Computed properties of TiPtZn (Cmcm)

This crystal was built from HfPtZn (Cmcm; itself a constructed crystal) by replacing Hf by Ti.

How was it computed?
r2SCAN: meta-GGA DFT (our DFT code), gave the structure
HSE06: hybrid DFT (our DFT code), relaxed for itself

Computing times, on virtual CPUs of a shared AMD EPYC server
Method | k-points | One run
r2SCAN (our DFT code) | 9×9×7 | 55 s on 1 CPU
rMS-RPBEl (VASP) | 9×9×7 | not given
r2SCAN+D3(BJ)+SOC (our DFT code) | 9×9×7 | 1.7 min on 2 CPUs
HSE06 (our DFT code) | 7×7×6 | 61 s on 4 CPUs
HSE03 (our DFT code) | 7×7×6 | 65 s on 4 CPUs
PBEsol+DMFT (w2dynamics) | 10×10×6 | not given
One run is the wall time to compute the 6-atom cell from scratch, at fixed geometry with those k-points, plus any analysis of its bands, orbitals and charges, which differs between methods. DMFT's k-points and times are for primitive cells, which can have fewer atoms, and one run covers its bands and all the iterations of its loop.

The plasma energy is the unscreened one, from the bands' slopes on the Fermi surface, which was sampled on a fine grid of its own, and not on the k-mesh. It is not the plasmon's energy, which is shifted by transitions between bands. Among metals that have been measured, Drude fits to optical data mostly come within 10% of such values for simple and noble metals. They are up to about 40% lower for transition metals and their compounds, and lower still for strongly correlated ones. The mean over directions is a root mean square. Spin-orbit coupling can matter with Pt: in tests on metals with 5d elements, it lowered the plasma energy by 5% typically and 17% at most. The resistivity is only the part that phonons cause in a perfect, ordered crystal, by the Boltzmann equation with harmonic phonons and no thermal expansion. In tests, half of 74 compounds measured 1.1 to 2 times r2SCAN's value, or 1.2 to 2.1 times PBEsol's, in part from their defects. A quarter measured more, carbides often several times as much, and a few about a third less than was computed. Spin-orbit coupling is left out, and can matter with Pt: in tests with Ta, W, Re, Ir and Pt, leaving it out put the resistivity 4 to 36% low. The mean over directions is the inverse of the mean conductivity, and is near a polycrystal's value. HSE06 tends to make a metal's bands too wide and its moments too large, so a GGA is often nearer to measurement.

Where are the atoms?
data_TiPtZn
_symmetry_space_group_name_H-M 'Cmcm'
_symmetry_Int_Tables_number 63
_cell_length_a 4.285
_cell_length_b 8.349
_cell_length_c 5.147
_cell_angle_alpha 90
_cell_angle_beta 90
_cell_angle_gamma 90
loop_
_atom_site_label
_atom_site_fract_x
_atom_site_fract_y
_atom_site_fract_z
Zn1 0 0 0
Ti1 0 0.702 0.25
Pt1 0 0.3828 0.25

What does the calculation predict?
Formation energy (eV/atom): r2SCAN gives −0.790, HSE06 gives −0.825
Volume per atom (Å³): r2SCAN gives 15.34, HSE06 gives 15.36
Resistivity from phonons at 300 K (mean over directions), in μΩ cm: r2SCAN gives 53.7
Drude plasma energy (mean over directions), in eV: r2SCAN gives 3.24

It has no band gap in r2SCAN. It has none in HSE06 or HSE03 either. Local-orbital vdW-DF2 in the program SIESTA disagrees on the volume per atom, giving 16.69 Å³. Dynamical mean-field theory (PBEsol+DMFT in w2dynamics; U = 3.7 eV and J = 0.57 eV on Ti d) describes the paramagnet at 600 K. Such results depend on U and J. The paramagnet is a Fermi liquid. It has a mass enhancement of 1.1 and no large unscreened d moment.

What is known of its stability?
At 0 K, r2SCAN finds no imaginary vibration in a supercell of 108 atoms, though the machine-learned potential SevenNet-l3i5 finds a vibration that is very soft or unstable.